Relaxed structures: P63/mmc SrIn2P2(0001) on R-3m Ca2PI(0001)

2 cells of SrIn2P2(0001) on 2 of Ca2PI(0001), with [11-20] along [11-20]; the film is strained by +4.4% and +4.4% in the plane and −2.8% along its normal. The learned potential PET-MAD placed the film on the substrate, for up to three pairs of terminations. DFT then relaxed up to 6 Å on each side of the interface, with the rest of the substrate held and the rest of the film rigid, and the same atoms of each slab alone.

The interface (12 Ca, 6 I, 12 In, 18 P and 6 Sr atoms), relaxed in r2SCAN+rVV10:
54
Lattice="-2.1445 3.7144 0 -6.4335 -3.7144 0 0 0 60.48" pbc="T T F"
I -2.27 1.164 6.559
Ca -2.283 3.631 8.606
Ca -4.184 0.055 8.784
P -6.433 -1.239 9.991
P -4.295 2.469 10.227
Ca -6.489 1.204 11.468
Ca -2.096 1.263 11.548
I -4.289 0 13.781
I 0 0 13.781
Ca -6.434 -1.238 16.064
Ca -2.145 -1.238 16.064
P -4.289 -2.476 17.471
P -2.145 1.238 17.471
Ca -4.289 0 18.878
Ca 0 0 18.878
I -6.434 -1.238 21.161
I -2.145 -1.238 21.161
Ca -4.298 -2.478 23.423
Ca -2.136 1.247 23.437
P -6.42 -3.703 24.825
P -4.304 -0.004 24.829
Ca -2.156 -1.24 26.223
Ca -6.424 -1.228 26.252
I -2.15 1.24 28.176
In -6.49 1.201 30.003
In -2.046 1.291 31.051
P -6.333 -1.185 31.573
P -4.294 2.47 31.619
Sr -4.278 0.002 33.521
Sr -8.455 0.067 33.544
P -6.368 1.272 35.425
P -2.079 1.272 35.425
In -6.368 -1.205 36.49
In -4.224 2.509 36.49
In -6.367 -1.213 39.272
In -4.222 2.501 39.272
P -6.367 1.263 40.336
P -2.078 1.263 40.336
Sr -8.511 0.028 42.224
Sr -4.222 0.028 42.224
P -6.368 -1.212 44.112
P -4.223 2.502 44.112
In -6.366 1.265 45.179
In -2.077 1.265 45.179
In -6.367 1.272 47.962
In -2.078 1.272 47.962
P -6.368 -1.205 49.028
P -4.223 2.51 49.028
Sr -8.509 0.034 50.932
Sr -4.22 0.034 50.932
P -6.367 1.271 52.807
P -2.078 1.271 52.807
In -6.37 -1.21 53.954
In -4.226 2.505 53.954

The strained slab of P63/mmc SrIn2P2(0001) alone (12 In, 12 P and 6 Sr atoms), relaxed in r2SCAN+rVV10:
30
Lattice="-2.1445 3.7144 0 -6.4335 -3.7144 0 0 0 38.4" pbc="T T F"
In -6.525 1.179 7.186
In -2.011 1.309 8.303
P -4.253 2.49 8.726
P -6.365 -1.205 8.876
Sr -4.286 -0.005 10.702
Sr -8.45 0.067 10.797
P -6.366 1.27 12.644
P -2.077 1.27 12.644
In -6.367 -1.208 13.709
In -4.222 2.507 13.709
In -6.365 -1.216 16.49
In -4.221 2.498 16.49
P -6.366 1.261 17.555
P -2.077 1.261 17.555
Sr -8.51 0.025 19.443
Sr -4.221 0.025 19.443
P -6.366 -1.215 21.331
P -4.222 2.499 21.331
In -6.365 1.263 22.398
In -2.076 1.263 22.398
In -6.365 1.27 25.18
In -2.076 1.27 25.18
P -6.366 -1.207 26.247
P -4.222 2.507 26.247
Sr -8.508 0.031 28.151
Sr -4.219 0.032 28.151
P -6.366 1.269 30.026
P -2.077 1.269 30.026
In -6.369 -1.212 31.173
In -4.224 2.502 31.173
